Relaxed structures: La3B4

Films of La3B4 with (100) faces were cut to different thicknesses. Each has the bulk's composition, and bare surfaces. The in-plane lattice was held at the bulk's, and all atoms relaxed.

The (100) surface of La3B4 (Immm), 4.8 Å film, relaxed in r2SCAN:
21
Lattice="22.4003 0 0 0 3.8844 0 0 0 16.1723" pbc="T T F"
La 3.367 0 6.109
La 19.033 0 6.109
La 11.2 1.942 6.324
B 1.859 1.942 6.537
B 20.541 1.942 6.537
B 9.031 0 7.214
B 13.37 0 7.214
La 0 0 8.086
B 10.406 0 8.086
B 11.995 0 8.086
B 2.212 1.942 8.086
La 7.344 1.942 8.086
La 15.056 1.942 8.086
B 20.188 1.942 8.086
B 9.031 0 8.958
B 13.37 0 8.958
B 1.859 1.942 9.635
B 20.541 1.942 9.635
La 11.2 1.942 9.849
La 3.367 0 10.063
La 19.033 0 10.063

The (100) surface of La3B4 (Immm), 4.8 Å film, relaxed in PBEsol:
21
Lattice="21.7796 0 0 0 3.8029 0 0 0 16.1723" pbc="T T F"
La 3.32 0 6.152
La 18.459 0 6.152
La 10.89 1.901 6.325
B 1.769 1.901 6.542
B 20.01 1.901 6.542
B 8.731 0 7.205
B 13.049 0 7.205
La 0 0 8.086
B 10.096 0 8.086
B 11.683 0 8.086
B 2.195 1.901 8.086
La 7.06 1.901 8.086
La 14.719 1.901 8.086
B 19.584 1.901 8.086
B 8.731 0 8.967
B 13.049 0 8.967
B 1.769 1.901 9.63
B 20.01 1.901 9.63
La 10.89 1.901 9.848
La 3.32 0 10.02
La 18.459 0 10.02

The (100) surface of La3B4 (Immm), 7.9 Å film, relaxed in r2SCAN:
35
Lattice="22.4003 0 0 0 3.8844 0 0 0 19.3446" pbc="T T F"
La 3.453 0 6.032
La 18.947 0 6.032
La 11.2 1.942 6.035
B 9.311 0 6.589
B 13.09 0 6.589
B 1.932 1.942 6.553
B 20.469 1.942 6.553
La 0 0 7.781
La 7.68 1.942 7.77
La 14.72 1.942 7.77
B 9.562 0 8.126
B 12.838 0 8.126
B 2.128 1.942 8.114
B 20.272 1.942 8.114
La 3.635 0 9.672
B 9.088 0 9.672
B 13.312 0 9.672
La 18.765 0 9.672
B 1.741 1.942 9.672
La 11.2 1.942 9.672
B 20.66 1.942 9.672
B 9.562 0 11.219
B 12.838 0 11.219
B 2.128 1.942 11.231
B 20.272 1.942 11.231
La 0 0 11.563
La 7.68 1.942 11.575
La 14.72 1.942 11.575
B 9.311 0 12.755
B 13.09 0 12.755
B 1.932 1.942 12.792
B 20.469 1.942 12.792
La 3.453 0 13.313
La 18.947 0 13.313
La 11.2 1.942 13.309

The (100) surface of La3B4 (Immm), 7.9 Å film, relaxed in PBEsol:
35
Lattice="21.7796 0 0 0 3.8029 0 0 0 19.3446" pbc="T T F"
La 3.377 0 6.105
La 18.403 0 6.105
La 10.89 1.901 6.078
B 9.012 0 6.596
B 12.767 0 6.596
B 1.815 1.901 6.557
B 19.964 1.901 6.557
La 7.445 1.901 7.814
La 14.334 1.901 7.814
La 0 0 7.866
B 9.342 0 8.128
B 12.437 0 8.128
B 2.131 1.901 8.111
B 19.648 1.901 8.111
La 3.606 0 9.672
B 8.823 0 9.672
B 12.957 0 9.672
La 18.174 0 9.672
B 1.711 1.901 9.672
La 10.89 1.901 9.672
B 20.069 1.901 9.672
B 9.342 0 11.217
B 12.437 0 11.217
B 2.131 1.901 11.234
B 19.648 1.901 11.234
La 0 0 11.478
La 7.445 1.901 11.53
La 14.334 1.901 11.53
B 9.012 0 12.749
B 12.767 0 12.749
B 1.815 1.901 12.788
B 19.964 1.901 12.788
La 3.377 0 13.24
La 18.403 0 13.24
La 10.89 1.901 13.267
